Relaxed structures from a DFT study of gaseous Mo(CO)2(NO); name: dicarbonyl(nitrosyl)molybdenum

They can include metastable forms and fragments. An ion may have rearranged or come apart. Learned potentials proposed many of the starting structures.

The neutral form of Mo(CO)2(NO) (2 C, 1 Mo, 1 N and 3 O atoms, doublet), relaxed in ωB97X-D3(BJ):
7
pbc="F F F"
Mo -1.102 -0.117 -0.599
C 0.598 -0.862 -1.157
O 1.638 -1.307 -1.366
C -0.04 1.46 -0.224
O 0.621 2.364 0.027
N -1.032 -0.618 1.121
O -0.682 -0.921 2.198

The cation of Mo(CO)2(NO) (2 C, 1 Mo, 1 N and 3 O atoms, charge +1, singlet), relaxed in ωB97X-D3(BJ):
7
pbc="F F F"
Mo -1.122 0.289 -0.553
C 0.313 -0.891 -1.259
O 1.148 -1.562 -1.616
C 0.301 1.544 0.038
O 1.129 2.221 0.399
N -0.954 -0.535 0.995
O -0.816 -1.066 1.995

The anion of Mo(CO)2(NO) (2 C, 1 Mo, 1 N and 3 O atoms, charge -1, singlet), relaxed in ωB97X-D3(BJ):
7
pbc="F F F"
Mo -1.113 -0.05 -0.396
C 0.5 -0.778 -1.136
O 1.527 -1.21 -1.5
C 0.135 1.405 -0.36
O 0.949 2.244 -0.275
N -1.194 -0.646 1.283
O -0.805 -0.965 2.385
